Relaxed structures from a DFT study of these cases:
- tetrakis(dimethylamido)hafnium adsorbed on a full inhibitor layer of ethanol (bound by EtOH → C2H5O* + ½ H2; 5.9 per nm²) on bare Mo(110)
- the reaction Hf(NMe2)4 → C8H23HfN4* + H* (by C-H scission; Hf(NMe2)4 = tetrakis(dimethylamido)hafnium) at a full inhibitor layer of ethanol (bound by EtOH → C2H5O* + ½ H2; 5.9 per nm²) on bare Mo(110)
- the reaction [C2H5O]* + Hf(NMe2)4 → NMe2* + [C2H5O]Hf(NMe2)3 (Hf(NMe2)4 = tetrakis(dimethylamido)hafnium) at a full inhibitor layer of ethanol (bound by EtOH → C2H5O* + ½ H2; 5.9 per nm²) on bare Mo(110)
- the reaction Hf(NMe2)4 → Hf(NMe2)3* + NMe2* (Hf(NMe2)4 = tetrakis(dimethylamido)hafnium) at a full inhibitor layer of ethanol (bound by EtOH → C2H5O* + ½ H2; 5.9 per nm²) on bare Mo(110)
- tetrakis(dimethylamido)hafnium adsorbed on a full inhibitor layer of ethanol (bound by EtOH → C2H5O* + ½ H2; 5.9 per nm²), less one molecule per cell, on bare Mo(110)
- the reaction Hf(NMe2)4 → C8H23HfN4* + H* (by C-H scission; Hf(NMe2)4 = tetrakis(dimethylamido)hafnium) at a full inhibitor layer of ethanol (bound by EtOH → C2H5O* + ½ H2; 5.9 per nm²), less one molecule per cell, on bare Mo(110)
- the reaction [C2H5O]* + Hf(NMe2)4 → NMe2* + [C2H5O]Hf(NMe2)3 (Hf(NMe2)4 = tetrakis(dimethylamido)hafnium) at a full inhibitor layer of ethanol (bound by EtOH → C2H5O* + ½ H2; 5.9 per nm²), less one molecule per cell, on bare Mo(110)
- the reaction Hf(NMe2)4 → Hf(NMe2)3* + NMe2* (Hf(NMe2)4 = tetrakis(dimethylamido)hafnium) at a full inhibitor layer of ethanol (bound by EtOH → C2H5O* + ½ H2; 5.9 per nm²), less one molecule per cell, on bare Mo(110)

They can include metastable forms and reference structures, such as a clean host or a free molecule. Learned potentials proposed many of the starting structures, and made any amorphous part.

A slab (C24H64HfMo88N4O8), relaxed in r2SCAN+rVV10 with the first 44 atoms held:
189
Lattice="12.9631 0 0 -6.1003 11.8623 0 0 0 30" pbc="T T F"
Mo 6.482 0 6
Mo 9.15 0.539 6
Mo 11.819 1.078 6
Mo 1.525 1.618 6
Mo 4.194 2.157 6
Mo 6.863 2.696 6
Mo 9.532 3.235 6
Mo -0.762 3.774 6
Mo 1.906 4.314 6
Mo 4.575 4.853 6
Mo 7.244 5.392 6
Mo -3.05 5.931 6
Mo -0.381 6.47 6
Mo 2.288 7.01 6
Mo 4.957 7.549 6
Mo 7.625 8.088 6
Mo -2.669 8.627 6
Mo 0 9.166 6
Mo 2.669 9.706 6
Mo 5.338 10.245 6
Mo -4.957 10.784 6
Mo -2.288 11.323 6
Mo 0 0 8.223
Mo 2.669 0.539 8.223
Mo 5.338 1.078 8.223
Mo 8.007 1.618 8.223
Mo 10.676 2.157 8.223
Mo 0.381 2.696 8.223
Mo 3.05 3.235 8.223
Mo 5.719 3.774 8.223
Mo 8.388 4.314 8.223
Mo -1.906 4.853 8.223
Mo 0.763 5.392 8.223
Mo 3.431 5.931 8.223
Mo 6.1 6.47 8.223
Mo 8.769 7.01 8.223
Mo -1.525 7.549 8.223
Mo 1.144 8.088 8.223
Mo 3.813 8.627 8.223
Mo 6.482 9.166 8.223
Mo -3.813 9.706 8.223
Mo -1.144 10.245 8.223
Mo 1.525 10.784 8.223
Mo 4.194 11.323 8.223
Mo 4.176 2.174 10.435
Mo 9.545 3.226 10.443
Mo -0.751 3.791 10.444
Mo 9.889 5.931 10.44
Mo 9.153 0.53 10.452
Mo 11.832 1.067 10.467
Mo 1.524 1.599 10.452
Mo 6.87 2.692 10.453
Mo 1.911 4.338 10.478
Mo 4.571 4.859 10.451
Mo 7.253 5.398 10.454
Mo -0.384 6.48 10.462
Mo 2.288 7.009 10.472
Mo 4.932 7.522 10.47
Mo 7.627 8.09 10.461
Mo -2.658 8.642 10.453
Mo -0.006 9.182 10.48
Mo 2.676 9.702 10.457
Mo 5.359 10.266 10.481
Mo -4.945 10.775 10.469
Mo -2.275 11.346 10.467
Mo 0.373 11.856 10.463
Mo 10.615 2.151 12.526
Mo 5.786 3.763 12.528
Mo 2.663 0.545 12.553
Mo 8.046 1.72 12.582
Mo 0.337 2.638 12.624
Mo 3.1 3.248 12.605
Mo -1.843 4.799 12.579
Mo 0.789 5.382 12.6
Mo 6.097 6.502 12.61
Mo 8.848 6.989 12.627
Mo -1.58 7.511 12.583
Mo 1.125 8.05 12.63
Mo 3.82 8.727 12.596
Mo 6.456 9.09 12.562
Mo -3.794 9.776 12.631
Mo 1.57 10.912 12.6
Mo 5.377 1.095 12.683
Mo 8.423 4.345 12.672
Mo -1.18 10.174 12.715
Mo 4.122 11.251 12.712
Mo -0.016 0.123 12.789
Mo 3.49 5.823 12.785
O 2.752 7.553 14.043
O 3.671 1.659 14.109
O -0.304 4.247 14.06
O 7.535 10.15 14.069
O -0.001 11.427 14.089
O -0.583 8.557 14.158
O 8.381 5.705 14.33
N 5.058 5.819 14.445
O 5.345 11.819 14.356
H 5.067 3.676 14.567
H 10.509 1.709 14.971
H 5.129 7.861 15.002
C 5.387 4.582 15.128
H 8.131 0.885 15.235
H -2.752 5.894 15.25
C 5.441 6.871 15.339
H 3.539 0.103 15.418
C 11.192 0.92 15.357
H 2.135 1.153 15.352
C 3.23 1.152 15.367
H 6.672 1.863 15.433
H 6.446 4.526 15.398
C 2.444 7.496 15.436
H -2.969 8.48 15.427
C 7.249 9.796 15.425
C -0.369 4.286 15.482
C 9.157 5.705 15.515
H 1.39 7.216 15.525
C -0.829 8.328 15.546
H 2.377 9.627 15.458
H 6.159 9.776 15.534
C 0.236 11.587 15.491
H 12.133 1.419 15.622
H 9.255 3.563 15.603
H 6.513 6.849 15.578
H 7.634 8.782 15.588
H 1.127 2.786 15.681
H -0.81 7.245 15.717
C 7.175 0.953 15.771
H -1.226 3.676 15.789
H 1.748 4.43 15.85
H -0.57 5.32 15.787
H -2.152 9.984 15.847
H 3.02 6.675 15.887
H 0.746 10.691 15.85
C -2.143 8.905 16.005
H -0.725 11.652 16.009
C 0.908 3.773 16.092
H 4.789 4.519 16.064
H 8.827 6.546 16.146
H -0.007 8.772 16.119
C 2.727 8.82 16.108
C 9.032 4.399 16.275
H 3.796 8.976 16.262
H -4.027 10.793 16.316
H 3.587 11.563 16.294
H -5.501 11.77 16.259
H 4.905 6.661 16.388
C -5.109 10.764 16.414
C 10.568 0.276 16.58
C 3.748 1.929 16.555
H 4.838 1.959 16.566
H 3.371 2.952 16.55
H 8.022 4.264 16.668
H 7.386 1.033 16.843
H 9.734 4.378 17.114
H -2.297 8.698 17.069
H 2.226 8.894 17.078
H 5.18 11.464 17.06
H 0.812 3.687 17.177
H 10.271 1.039 17.305
H -5.347 10.453 17.434
H 3.406 1.443 17.475
H 5.629 9.443 17.799
H 6.457 7.9 17.989
H 6.793 3.255 18.171
H 0.887 5.637 18.216
H 1.956 7.03 18.336
H 5.057 3.427 18.405
Hf 4.512 6.114 18.529
C 5.842 8.644 18.519
C 6.032 3.669 18.847
C 1.646 6.111 18.852
N 6.178 5.104 19.015
H 8.287 5.159 18.976
N 4.616 8.052 19.023
H 3.498 9.839 18.995
N 2.788 5.24 19.082
H 1.721 3.418 19.18
H 6.46 9.064 19.326
C 7.444 5.471 19.606
H 7.503 6.552 19.743
C 3.77 9.02 19.677
H 6.102 3.136 19.807
C 2.425 4.021 19.768
H 1.165 6.41 19.795
H 3.309 3.412 19.962
H 2.853 8.549 20.034
H 4.276 9.469 20.543
H 7.574 5.001 20.591
H 1.946 4.237 20.733

A slab (C24H64HfMo88N4O8), relaxed in r2SCAN+rVV10 with the first 44 atoms held:
189
Lattice="12.9631 0 0 -6.1003 11.8623 0 0 0 30" pbc="T T F"
Mo 6.482 0 6
Mo 9.15 0.539 6
Mo 11.819 1.078 6
Mo 1.525 1.618 6
Mo 4.194 2.157 6
Mo 6.863 2.696 6
Mo 9.532 3.235 6
Mo -0.762 3.774 6
Mo 1.906 4.314 6
Mo 4.575 4.853 6
Mo 7.244 5.392 6
Mo -3.05 5.931 6
Mo -0.381 6.47 6
Mo 2.288 7.01 6
Mo 4.957 7.549 6
Mo 7.625 8.088 6
Mo -2.669 8.627 6
Mo 0 9.166 6
Mo 2.669 9.706 6
Mo 5.338 10.245 6
Mo -4.957 10.784 6
Mo -2.288 11.323 6
Mo 0 0 8.223
Mo 2.669 0.539 8.223
Mo 5.338 1.078 8.223
Mo 8.007 1.618 8.223
Mo 10.676 2.157 8.223
Mo 0.381 2.696 8.223
Mo 3.05 3.235 8.223
Mo 5.719 3.774 8.223
Mo 8.388 4.314 8.223
Mo -1.906 4.853 8.223
Mo 0.763 5.392 8.223
Mo 3.431 5.931 8.223
Mo 6.1 6.47 8.223
Mo 8.769 7.01 8.223
Mo -1.525 7.549 8.223
Mo 1.144 8.088 8.223
Mo 3.813 8.627 8.223
Mo 6.482 9.166 8.223
Mo -3.813 9.706 8.223
Mo -1.144 10.245 8.223
Mo 1.525 10.784 8.223
Mo 4.194 11.323 8.223
Mo 1.531 1.606 10.444
Mo 4.186 2.176 10.431
Mo 9.544 3.24 10.421
Mo 4.575 4.86 10.45
Mo 9.889 5.93 10.442
Mo 9.161 0.542 10.462
Mo 11.831 1.077 10.476
Mo 6.876 2.694 10.451
Mo -0.761 3.783 10.454
Mo 1.911 4.337 10.474
Mo 7.251 5.405 10.454
Mo -0.385 6.479 10.464
Mo 2.289 7.009 10.47
Mo 4.931 7.524 10.473
Mo 7.626 8.091 10.465
Mo -2.662 8.642 10.454
Mo -0.009 9.181 10.478
Mo 2.672 9.69 10.45
Mo 5.352 10.26 10.482
Mo -4.948 10.778 10.462
Mo -2.276 11.345 10.464
Mo 0.375 11.855 10.459
Mo 5.798 3.769 12.524
Mo 2.662 0.552 12.555
Mo 8.055 1.734 12.568
Mo 10.682 2.091 12.608
Mo 0.395 2.689 12.612
Mo 3.11 3.234 12.604
Mo -1.85 4.761 12.575
Mo 0.792 5.387 12.603
Mo 6.099 6.501 12.625
Mo 8.846 7.001 12.621
Mo -1.582 7.515 12.582
Mo 1.109 8.062 12.629
Mo 3.81 8.719 12.616
Mo 6.427 9.111 12.575
Mo -3.815 9.781 12.631
Mo 1.548 10.907 12.604
Mo 5.376 1.095 12.687
Mo 8.445 4.332 12.668
Mo -1.197 10.177 12.714
Mo 4.066 11.249 12.66
Mo 0.072 0.105 12.751
Mo 3.504 5.822 12.775
O 2.729 7.519 14.042
O 11.261 0.524 14.107
O 3.674 1.653 14.115
O -0.307 4.257 14.071
O 7.489 10.172 14.094
O -0.006 11.426 14.091
O -0.594 8.565 14.16
O 8.368 5.722 14.316
H 5.078 3.668 14.546
N 5.06 5.813 14.451
H 5.091 7.846 15.034
C 5.397 4.569 15.117
H 8.117 0.912 15.212
H -2.759 5.889 15.226
H 3.535 0.092 15.417
C 11.067 1.004 15.441
H 2.132 1.145 15.351
C 3.227 1.142 15.37
H 10.363 1.847 15.394
H 6.655 1.873 15.445
H 6.458 4.515 15.38
C 5.417 6.859 15.369
C 2.401 7.399 15.428
H -2.971 8.537 15.417
C 7.269 9.763 15.444
C -0.357 4.313 15.494
C 9.145 5.752 15.501
H 1.351 7.092 15.487
C -0.841 8.332 15.547
H 2.281 9.52 15.52
C 0.241 11.592 15.491
H 6.489 6.857 15.604
H 7.727 8.774 15.572
H 6.188 9.642 15.578
H 1.063 2.739 15.706
H 9.12 3.617 15.674
H -0.846 7.249 15.712
C 7.171 0.964 15.766
H 12.028 1.397 15.795
H -1.24 3.749 15.816
H 1.769 4.354 15.815
H -0.505 5.358 15.793
H 0.759 10.699 15.849
H 2.99 6.577 15.858
H -2.129 10.012 15.885
H 3.524 11.362 15.94
C -2.144 8.93 16.013
H -0.717 11.651 16.015
C 0.902 3.747 16.094
H 4.804 4.49 16.054
H 8.847 6.633 16.091
H -0.008 8.754 16.121
C 2.642 8.703 16.15
C 8.97 4.489 16.32
H 3.704 8.875 16.328
H -4.054 10.825 16.342
H -5.567 11.739 16.299
H 4.885 6.628 16.402
C -5.134 10.747 16.443
C 4.422 11.808 16.37
H 5.147 11.016 16.54
C 3.743 1.914 16.562
H 4.833 1.942 16.576
H 3.368 2.938 16.562
H 7.4 1.037 16.835
H 7.969 4.432 16.753
H 9.7 4.458 17.135
H -2.311 8.698 17.07
H 2.123 8.734 17.113
H 0.828 3.697 17.183
H 10.268 0.397 17.334
H 3.399 1.425 17.479
H -5.357 10.417 17.461
H 5.624 9.366 17.844
H 6.44 7.817 18.046
H 6.802 3.205 18.2
H 0.851 5.555 18.306
H 5.062 3.355 18.417
H 1.924 6.944 18.424
Hf 4.485 6.034 18.59
C 5.823 8.565 18.566
C 6.03 3.598 18.875
C 1.621 6.02 18.935
H 3.465 9.765 18.991
N 6.158 5.031 19.071
N 2.765 5.145 19.135
H 8.268 5.104 19.079
N 4.587 7.982 19.054
H 1.699 3.321 19.206
H 6.433 8.985 19.38
C 7.409 5.4 19.693
C 3.737 8.959 19.689
H 6.095 3.048 19.826
C 2.41 3.913 19.8
H 7.456 6.48 19.847
H 1.155 6.308 19.889
H 3.296 3.3 19.972
H 2.818 8.493 20.049
H 4.237 9.425 20.549
H 7.521 4.917 20.674
H 1.941 4.108 20.775

A slab (C24H64HfMo88N4O8, net moment 0.9 μB), relaxed in r2SCAN+rVV10 with the first 44 atoms held:
189
Lattice="12.9631 0 0 -6.1003 11.8623 0 0 0 30" pbc="T T F"
Mo 6.482 0 6
Mo 9.15 0.539 6
Mo 11.819 1.078 6
Mo 1.525 1.618 6
Mo 4.194 2.157 6
Mo 6.863 2.696 6
Mo 9.532 3.235 6
Mo -0.762 3.774 6
Mo 1.906 4.314 6
Mo 4.575 4.853 6
Mo 7.244 5.392 6
Mo -3.05 5.931 6
Mo -0.381 6.47 6
Mo 2.288 7.01 6
Mo 4.957 7.549 6
Mo 7.625 8.088 6
Mo -2.669 8.627 6
Mo 0 9.166 6
Mo 2.669 9.706 6
Mo 5.338 10.245 6
Mo -4.957 10.784 6
Mo -2.288 11.323 6
Mo 0 0 8.223
Mo 2.669 0.539 8.223
Mo 5.338 1.078 8.223
Mo 8.007 1.618 8.223
Mo 10.676 2.157 8.223
Mo 0.381 2.696 8.223
Mo 3.05 3.235 8.223
Mo 5.719 3.774 8.223
Mo 8.388 4.314 8.223
Mo -1.906 4.853 8.223
Mo 0.763 5.392 8.223
Mo 3.431 5.931 8.223
Mo 6.1 6.47 8.223
Mo 8.769 7.01 8.223
Mo -1.525 7.549 8.223
Mo 1.144 8.088 8.223
Mo 3.813 8.627 8.223
Mo 6.482 9.166 8.223
Mo -3.813 9.706 8.223
Mo -1.144 10.245 8.223
Mo 1.525 10.784 8.223
Mo 4.194 11.323 8.223
Mo 4.177 2.176 10.434
Mo 9.548 3.224 10.444
Mo -0.749 3.792 10.447
Mo 9.889 5.929 10.439
Mo -2.658 8.644 10.45
Mo 9.153 0.53 10.455
Mo 11.833 1.068 10.469
Mo 1.523 1.601 10.452
Mo 6.872 2.691 10.452
Mo 1.911 4.34 10.477
Mo 4.574 4.86 10.451
Mo 7.254 5.398 10.458
Mo -0.385 6.481 10.464
Mo 2.286 7.011 10.471
Mo 4.931 7.519 10.474
Mo 7.624 8.088 10.461
Mo -0.01 9.184 10.474
Mo 2.677 9.7 10.458
Mo 5.355 10.264 10.484
Mo -4.943 10.777 10.465
Mo -2.278 11.347 10.466
Mo 0.372 11.857 10.463
Mo 10.621 2.152 12.529
Mo 5.784 3.759 12.531
Mo 2.663 0.549 12.553
Mo 8.044 1.718 12.581
Mo 0.343 2.648 12.627
Mo 3.101 3.248 12.601
Mo -1.848 4.801 12.585
Mo 0.794 5.384 12.593
Mo 6.101 6.487 12.634
Mo 8.842 6.999 12.616
Mo -1.583 7.511 12.583
Mo 1.117 8.066 12.627
Mo 3.811 8.722 12.601
Mo 6.45 9.095 12.553
Mo -3.802 9.778 12.629
Mo 1.566 10.905 12.602
Mo 5.367 1.1 12.68
Mo 8.428 4.343 12.67
Mo -1.183 10.175 12.71
Mo 4.115 11.247 12.706
Mo -0.008 0.124 12.787
Mo 3.501 5.832 12.787
O 2.717 7.53 14.03
O 3.659 1.664 14.111
O -0.297 4.251 14.058
O 7.522 10.162 14.062
O -0.004 11.436 14.08
O -0.599 8.564 14.155
O 8.331 5.723 14.304
O 5.334 11.854 14.329
N 5.063 5.854 14.449
H 5.075 3.697 14.53
H 10.49 1.726 14.984
C 5.367 4.597 15.121
H 5.095 7.876 15.067
H 8.097 0.949 15.213
H 2.095 1.194 15.336
H -2.837 5.976 15.275
H 3.477 0.115 15.425
C 11.164 0.924 15.359
C 3.19 1.17 15.368
H 6.618 1.905 15.399
H 6.42 4.538 15.412
C 5.369 6.888 15.438
C 2.378 7.418 15.42
H -2.996 8.501 15.425
C 7.211 9.801 15.414
C -0.343 4.35 15.483
C 9.076 5.743 15.515
H 1.327 7.115 15.469
C -0.854 8.357 15.547
H 2.219 9.54 15.531
H 6.119 9.782 15.501
C 0.222 11.624 15.483
H 9.29 3.609 15.592
H 7.588 8.784 15.575
C 7.138 1.008 15.747
H 12.101 1.413 15.655
H 1.792 4.449 15.685
H -0.551 5.395 15.737
H 6.444 6.883 15.668
H -0.84 7.278 15.735
H -1.189 3.747 15.829
H -2.182 10.016 15.806
H 1.109 2.832 15.879
H 2.962 6.603 15.857
H 0.742 10.742 15.862
H 4.753 4.496 16.03
C -2.17 8.941 15.99
H -0.746 11.682 15.989
C 0.95 3.888 16.1
H 8.692 6.563 16.141
C 2.609 8.722 16.142
H -0.033 8.805 16.116
H 3.537 11.538 16.214
C 8.995 4.425 16.26
H 3.671 8.912 16.301
H -5.54 11.768 16.263
H 4.839 6.689 16.394
C -5.169 10.756 16.427
H -4.082 10.77 16.376
C 10.514 0.237 16.543
C 3.708 1.938 16.561
H 4.797 1.944 16.597
H 3.357 2.969 16.551
H 7.984 4.224 16.62
H 7.349 1.107 16.816
H 5.111 11.401 17.011
H 9.667 4.44 17.123
H 2.114 8.72 17.116
H -2.322 8.761 17.059
H 0.935 4.024 17.184
H 10.204 0.971 17.291
H 7.505 10.441 17.433
H 3.336 1.462 17.474
H 5.442 9.207 17.724
H 6.326 3.264 18.187
H 6.19 7.699 18.235
H 0.448 5.71 18.599
C 5.59 8.547 18.59
H 4.658 3.322 18.746
H 7.866 5.186 18.841
H 3.305 9.918 18.782
H 1.505 7.086 18.9
C 5.687 3.577 19.026
Hf 4.117 6.089 19.126
N 4.324 8.101 19.14
H 1.247 3.414 19.314
N 5.807 4.995 19.294
C 1.183 6.119 19.308
H 6.192 9.095 19.332
N 2.317 5.233 19.487
C 3.522 9.211 19.597
C 7.154 5.373 19.658
H 5.957 2.967 19.902
H 7.202 6.433 19.916
C 1.926 3.941 20
H 2.572 8.861 20.007
H 2.802 3.306 20.156
H 0.658 6.316 20.255
H 4.035 9.777 20.388
H 7.503 4.806 20.533
H 1.407 4.031 20.965

A slab (C16H40Mo88O8), relaxed in r2SCAN+rVV10 with the first 44 atoms held:
152
Lattice="12.9631 0 0 -6.1003 11.8623 0 0 0 25" pbc="T T F"
Mo 6.482 0 6
Mo 9.15 0.539 6
Mo 11.819 1.078 6
Mo 1.525 1.618 6
Mo 4.194 2.157 6
Mo 6.863 2.696 6
Mo 9.532 3.235 6
Mo -0.762 3.774 6
Mo 1.906 4.314 6
Mo 4.575 4.853 6
Mo 7.244 5.392 6
Mo -3.05 5.931 6
Mo -0.381 6.47 6
Mo 2.288 7.01 6
Mo 4.957 7.549 6
Mo 7.625 8.088 6
Mo -2.669 8.627 6
Mo 0 9.166 6
Mo 2.669 9.706 6
Mo 5.338 10.245 6
Mo -4.957 10.784 6
Mo -2.288 11.323 6
Mo 0 0 8.223
Mo 2.669 0.539 8.223
Mo 5.338 1.078 8.223
Mo 8.007 1.618 8.223
Mo 10.676 2.157 8.223
Mo 0.381 2.696 8.223
Mo 3.05 3.235 8.223
Mo 5.719 3.774 8.223
Mo 8.388 4.314 8.223
Mo -1.906 4.853 8.223
Mo 0.763 5.392 8.223
Mo 3.431 5.931 8.223
Mo 6.1 6.47 8.223
Mo 8.769 7.01 8.223
Mo -1.525 7.549 8.223
Mo 1.144 8.088 8.223
Mo 3.813 8.627 8.223
Mo 6.482 9.166 8.223
Mo -3.813 9.706 8.223
Mo -1.144 10.245 8.223
Mo 1.525 10.784 8.223
Mo 4.194 11.323 8.223
Mo 9.148 0.525 10.442
Mo 1.532 1.593 10.446
Mo 4.183 2.17 10.448
Mo 6.858 2.69 10.449
Mo 9.543 3.211 10.427
Mo 9.903 5.929 10.449
Mo -2.684 8.618 10.44
Mo 2.685 9.725 10.416
Mo 6.493 -0.001 10.461
Mo 11.82 1.055 10.465
Mo -0.75 3.783 10.457
Mo 1.899 4.313 10.46
Mo 4.569 4.874 10.455
Mo 7.268 5.393 10.454
Mo -0.384 6.463 10.486
Mo 2.279 7.006 10.478
Mo 4.941 7.544 10.451
Mo 7.609 8.073 10.509
Mo 0.01 9.17 10.476
Mo 5.333 10.254 10.463
Mo -4.967 10.772 10.452
Mo -2.261 11.342 10.475
Mo 10.566 2.146 12.527
Mo 2.555 0.485 12.61
Mo 8.001 1.714 12.572
Mo 0.298 2.701 12.613
Mo 3.114 3.241 12.617
Mo 5.73 3.727 12.551
Mo 8.361 4.376 12.646
Mo -1.964 4.771 12.599
Mo 3.399 5.825 12.634
Mo -1.556 7.499 12.631
Mo 1.2 8.147 12.574
Mo 3.864 8.596 12.611
Mo 6.544 9.13 12.563
Mo -3.732 9.785 12.601
Mo -1.2 10.21 12.592
Mo 1.562 10.835 12.622
Mo -0.013 0.132 12.697
Mo 5.368 1.148 12.737
Mo 0.795 5.437 12.727
Mo 6.082 6.37 12.703
Mo 8.876 7.053 12.748
Mo 4.17 11.203 12.672
O 3.6 1.585 14.078
O -0.376 4.232 14.05
O 7.727 5.856 14.131
O 4.452 7.019 14.075
O 0.049 7.152 14.094
O 8.111 8.758 14.079
O -0.065 11.346 14.052
O 5.544 11.406 14.314
H 10.858 1.249 15.174
H -0.821 8.522 15.327
C -0.242 7.598 15.427
C 11.282 0.274 15.477
C 3.345 1.505 15.479
C -0.548 4.129 15.469
C 7.658 5.611 15.54
C 4.332 6.997 15.503
C 8.114 9.163 15.456
H -5.182 10.204 15.474
C 0.089 11.289 15.477
H 2.189 11.747 15.515
H 7.246 1.305 15.63
H 2.272 1.657 15.618
H 9.193 4.106 15.62
H 3.684 9.045 15.622
H -2.767 9.659 15.577
H -1.118 3.213 15.659
H 6.844 4.891 15.695
H 3.364 6.549 15.743
H 1.674 8.507 15.716
H 0.242 10.243 15.747
H 3.559 0.483 15.812
H -1.163 4.972 15.788
H 5.412 8.838 15.826
C 7.357 0.262 15.945
H 0.317 0.94 15.861
H 1.333 3.213 15.944
H 3.905 3.537 15.88
H 1.386 4.966 15.877
H 9.772 5.759 15.858
H 5.11 6.337 15.899
H -0.895 6.858 15.899
H -0.843 11.625 15.936
H 7.392 6.551 16.034
H -3.137 7.99 16.029
H 7.376 8.555 15.988
H 4.381 11.585 15.986
H 5.223 2.377 16.076
C 8.957 5.068 16.083
C 4.445 8.395 16.065
C -3.49 9.021 16.093
C 4.153 2.532 16.236
C 0.777 4.116 16.188
C 0.993 7.845 16.256
C 12.451 0.487 16.412
H 1.516 6.921 16.493
H 6.693 11.408 16.846
H 7.427 0.226 17.036
H -3.545 9.314 17.146
H 12.164 1.154 17.23
H 8.883 4.94 17.167
H 0.711 8.326 17.198
H 4.315 8.385 17.151
H 3.939 2.47 17.306
H 0.623 4.155 17.27

A slab (C24H64HfMo88N4O8), relaxed in r2SCAN+rVV10 with the first 44 atoms held:
189
Lattice="12.9631 0 0 -6.1003 11.8623 0 0 0 30" pbc="T T F"
Mo 6.482 0 6
Mo 9.15 0.539 6
Mo 11.819 1.078 6
Mo 1.525 1.618 6
Mo 4.194 2.157 6
Mo 6.863 2.696 6
Mo 9.532 3.235 6
Mo -0.762 3.774 6
Mo 1.906 4.314 6
Mo 4.575 4.853 6
Mo 7.244 5.392 6
Mo -3.05 5.931 6
Mo -0.381 6.47 6
Mo 2.288 7.01 6
Mo 4.957 7.549 6
Mo 7.625 8.088 6
Mo -2.669 8.627 6
Mo 0 9.166 6
Mo 2.669 9.706 6
Mo 5.338 10.245 6
Mo -4.957 10.784 6
Mo -2.288 11.323 6
Mo 0 0 8.223
Mo 2.669 0.539 8.223
Mo 5.338 1.078 8.223
Mo 8.007 1.618 8.223
Mo 10.676 2.157 8.223
Mo 0.381 2.696 8.223
Mo 3.05 3.235 8.223
Mo 5.719 3.774 8.223
Mo 8.388 4.314 8.223
Mo -1.906 4.853 8.223
Mo 0.763 5.392 8.223
Mo 3.431 5.931 8.223
Mo 6.1 6.47 8.223
Mo 8.769 7.01 8.223
Mo -1.525 7.549 8.223
Mo 1.144 8.088 8.223
Mo 3.813 8.627 8.223
Mo 6.482 9.166 8.223
Mo -3.813 9.706 8.223
Mo -1.144 10.245 8.223
Mo 1.525 10.784 8.223
Mo 4.194 11.323 8.223
Mo 9.154 0.552 10.437
Mo 1.529 1.603 10.438
Mo 4.185 2.172 10.442
Mo 6.856 2.699 10.447
Mo 9.537 3.216 10.422
Mo 9.903 5.926 10.446
Mo -2.686 8.619 10.432
Mo 2.697 9.719 10.45
Mo -4.966 10.766 10.422
Mo 6.494 0.002 10.468
Mo 11.812 1.06 10.456
Mo -0.754 3.775 10.472
Mo 1.899 4.313 10.462
Mo 4.568 4.879 10.46
Mo 7.269 5.406 10.463
Mo -0.391 6.46 10.481
Mo 2.284 7.009 10.48
Mo 4.942 7.535 10.485
Mo 7.608 8.066 10.501
Mo 0.002 9.163 10.463
Mo 5.318 10.228 10.461
Mo -2.265 11.342 10.466
Mo 5.732 3.716 12.525
Mo -0.005 0.061 12.56
Mo 2.569 0.501 12.573
Mo 8.03 1.733 12.58
Mo 10.599 2.076 12.6
Mo 0.304 2.706 12.618
Mo 3.107 3.228 12.626
Mo -1.969 4.757 12.582
Mo -1.555 7.502 12.633
Mo 1.197 8.14 12.555
Mo 6.535 9.14 12.57
Mo -3.743 9.77 12.581
Mo -1.216 10.2 12.586
Mo 1.476 10.863 12.588
Mo 5.317 1.161 12.732
Mo 8.372 4.353 12.654
Mo 0.801 5.428 12.725
Mo 3.417 5.843 12.658
Mo 6.045 6.401 12.749
Mo 8.871 7.047 12.728
Mo 3.77 8.686 12.697
Mo 4.158 11.303 12.679
O -0.402 4.227 14.048
O -0.119 11.369 14.045
O 3.538 1.565 14.128
O 7.778 5.851 14.123
O 0.055 7.126 14.062
O 8.2 8.749 14.119
O 4.563 6.505 14.336
N 4.072 10.01 14.456
H 6.178 10.034 14.636
H 2.016 10.028 14.901
C 5.283 9.948 15.265
C 3.022 1.234 15.428
H 1.939 1.35 15.37
H 6.396 1.769 15.386
H 5.089 4.835 15.434
C 0.054 7.491 15.447
C 2.978 10.083 15.419
H -1.626 3.58 15.544
C -0.668 4.099 15.451
H 3.407 5.316 15.546
H 9.988 5.625 15.548
C 4.429 5.712 15.517
C 7.851 5.722 15.549
H 0.01 8.586 15.497
C -4.612 9.181 15.482
H -2.468 9.344 15.487
H -4.775 10.267 15.497
C -0.073 11.509 15.47
H 3.211 0.169 15.609
H 7.86 0.8 15.573
H 2.171 7.308 15.618
H 9.194 4.049 15.658
H 1.4 3.692 15.846
H 5.327 9.018 15.846
H -1.1 11.563 15.835
C 6.809 0.875 15.866
H 0.342 2.272 15.895
H -0.784 5.104 15.862
H 7.003 5.108 15.862
H -0.868 7.109 15.899
H 0.375 10.606 15.896
C 9.145 5.09 15.991
H 7.734 6.72 15.976
H -3.071 7.773 16.018
H 5.34 10.799 15.957
H 3.028 11.006 16.015
H 1.294 5.873 16.145
C 1.28 6.963 16.144
H 7.555 8.717 16.074
C -3.258 8.847 16.058
H 3.017 9.237 16.121
C 0.417 3.329 16.155
H 3.502 3.153 16.271
H 10.6 1.089 16.479
C 3.602 2.096 16.525
H 4.655 1.885 16.703
C 4.711 6.504 16.775
H 5.722 6.914 16.773
H 4.009 7.333 16.881
H 6.747 1.003 16.95
H 9.229 5.122 17.082
H -3.213 9.174 17.101
H 0.322 3.435 17.239
H 1.312 7.314 17.179
H 7.527 3.306 17.436
C 10.716 1.353 17.54
H 3.056 1.912 17.455
H 11.045 2.4 17.574
H -0.254 0.53 17.689
H 5.811 3.662 17.683
H 4.608 5.857 17.651
H 1.294 9.551 17.812
H -0.916 10.595 18.053
C 11.748 0.463 18.205
O 9.474 1.255 18.181
C 6.785 3.582 18.189
H 5.322 11.283 18.184
H 7.039 4.589 18.559
C 1.548 9.945 18.808
H 2.632 10.112 18.82
C -0.599 10.988 19.032
N 0.833 11.169 19.098
H 4.987 0.077 19.191
H 11.889 0.757 19.248
N 6.755 2.609 19.258
Hf 8.007 1.008 19.401
H 1.328 9.155 19.542
H -0.956 10.276 19.792
H 4.764 2.987 19.86
C 5.784 2.957 20.274
H 5.988 3.946 20.712
H 9.679 2.683 21.039
H 5.794 2.226 21.088
N 8.637 0.877 21.331
C 9.507 1.929 21.816
H 1.65 10.945 21.937
H 10.492 1.543 22.122
C 2.299 11.728 22.334
H 9.075 2.45 22.684
H 3.235 11.257 22.671
H 7.913 0.287 23.227
